Relaxed crystal structures

KCeAuS3 (Cmcm), relaxed in r2SCAN+rVV10:
{"group": "Cmcm", "cell": {"a": 4.095, "b": 13.785, "c": 10.43}, "sites": [["K", "4c", 0, 0.2593, 0.25], ["Ce", "4a", 0, 0, 0], ["Au", "4c", 0, 0.5534, 0.25], ["S", "4c", 0, 0.9354, 0.25], ["S", "8f", 0, 0.3695, 0.5427]]}

KCu4S3 (P4/mmm), relaxed in r2SCAN+rVV10:
{"group": "P4/mmm", "cell": {"a": 3.823, "c": 9.263}, "sites": [["K", "1a", 0, 0, 0], ["S", "1b", 0, 0, 0.5], ["S", "2h", 0.5, 0.5, 0.203], ["Cu", "4i", 0, 0.5, 0.3394]]}

KPt2S3 (R-3m), relaxed in r2SCAN+rVV10:
{"group": "R-3m", "cell": {"a": 7.047, "c": 18.849}, "sites": [["K", "6c", 0, 0, 0.1944], ["Pt", "3a", 0, 0, 0], ["Pt", "9e", 0.5, 0, 0], ["S", "18h", 0.1704, 0.8296, 0.0631]]}

KAu3S2 (P-3m1), relaxed in r2SCAN+rVV10:
{"group": "P-3m1", "cell": {"a": 5.961, "c": 4.96}, "sites": [["K", "1b", 0, 0, 0.5], ["Au", "3e", 0.5, 0, 0], ["S", "2d", "1/3", "2/3", 0.3208]]}

KAg3S2 (P-3m1), relaxed in r2SCAN+rVV10:
{"group": "P-3m1", "cell": {"a": 5.772, "c": 5.323}, "sites": [["K", "1b", 0, 0, 0.5], ["Ag", "3e", 0.5, 0, 0], ["S", "2d", "1/3", "2/3", 0.3212]]}

KCuMoS4 (I-4), relaxed in r2SCAN+rVV10:
{"group": "I-4", "cell": {"a": 7.874, "c": 5.383}, "sites": [["K", "2c", 0, 0.5, 0.25], ["Mo", "2a", 0, 0, 0], ["Cu", "2b", 0, 0, 0.5], ["S", "8g", 0.1964, 0.117, 0.2381]]}

KGaSn2S6 (P1), relaxed in r2SCAN+rVV10:
{"group": "P1", "cell": {"a": 6.535, "b": 6.551, "c": 6.428, "alpha": 102.25, "beta": 97.82, "gamma": 100.26}, "sites": [["K", "1a", 0, 0, 0], ["Ga", "1a", 0.1686, 0.46, 0.615], ["Sn", "1a", 0.5957, 0.1958, 0.4849], ["Sn", "1a", 0.4449, 0.603, 0.1843], ["S", "1a", 0.4054, 0.7291, 0.8613], ["S", "1a", 0.8661, 0.4393, 0.7569], ["S", "1a", 0.7321, 0.8712, 0.4254], ["S", "1a", 0.5572, 0.2663, 0.128], ["S", "1a", 0.1091, 0.5495, 0.2936], ["S", "1a", 0.2515, 0.1323, 0.5753]]}

KTlSn2S6 (P1), relaxed in r2SCAN+rVV10:
{"group": "P1", "cell": {"a": 6.58, "b": 6.535, "c": 6.763, "alpha": 97.1, "beta": 102.48, "gamma": 99.63}, "sites": [["K", "1a", 0, 0, 0], ["Tl", "1a", 0.182, 0.4676, 0.5823], ["Sn", "1a", 0.597, 0.1633, 0.4515], ["Sn", "1a", 0.4575, 0.6016, 0.1574], ["S", "1a", 0.4375, 0.7525, 0.8518], ["S", "1a", 0.8533, 0.3941, 0.7253], ["S", "1a", 0.7376, 0.8436, 0.4133], ["S", "1a", 0.5613, 0.2638, 0.1125], ["S", "1a", 0.1118, 0.5586, 0.2226], ["S", "1a", 0.2562, 0.0963, 0.5217]]}

KInSn2S6 (P1), relaxed in r2SCAN+rVV10:
{"group": "P1", "cell": {"a": 6.604, "b": 6.528, "c": 6.68, "alpha": 98.04, "beta": 101.05, "gamma": 100.58}, "sites": [["K", "1a", 0, 0, 0], ["In", "1a", 0.1798, 0.4713, 0.5892], ["Sn", "1a", 0.5972, 0.1797, 0.4604], ["Sn", "1a", 0.4546, 0.6094, 0.1622], ["S", "1a", 0.4344, 0.7517, 0.8511], ["S", "1a", 0.8593, 0.4133, 0.732], ["S", "1a", 0.7358, 0.8605, 0.4137], ["S", "1a", 0.5575, 0.2719, 0.1169], ["S", "1a", 0.1134, 0.5642, 0.2408], ["S", "1a", 0.2591, 0.1139, 0.5417]]}

CsKTa2S6 (P3m1), relaxed in r2SCAN+rVV10:
{"group": "P3m1", "cell": {"a": 7.118, "c": 5.987}, "sites": [["K", "1c", "2/3", "1/3", 0.25], ["Cs", "1b", "1/3", "2/3", 0.7613], ["Ta", "1a", 0, 0, 0.0565], ["Ta", "1a", 0, 0, 0.5566], ["S", "3d", 0.1594, 0.8406, 0.2609], ["S", "3d", 0.8404, 0.1596, 0.7601]]}

KCuZnS2 (I-4m2), relaxed in r2SCAN+rVV10:
{"group": "I-4m2", "cell": {"a": 3.839, "c": 13.228}, "sites": [["K", "2a", 0, 0, 0], ["Cu", "2c", 0, 0.5, 0.25], ["Zn", "2d", 0, 0.5, 0.75], ["S", "4e", 0, 0, 0.3569]]}

KAu3S2 (R-3m), relaxed in r2SCAN+rVV10:
{"group": "R-3m", "cell": {"a": 5.88, "c": 17.75}, "sites": [["K", "3b", 0, 0, 0.5], ["Au", "9e", 0.5, 0, 0], ["S", "6c", 0, 0, 0.2413]]}

KAu3S2 (R-3m), relaxed in r2SCAN+rVV10:
{"group": "R-3m", "cell": {"a": 6.857, "c": 12.75}, "sites": [["K", "3a", 0, 0, 0], ["Au", "9e", 0.5, 0, 0], ["S", "6c", 0, 0, 0.2414]]}
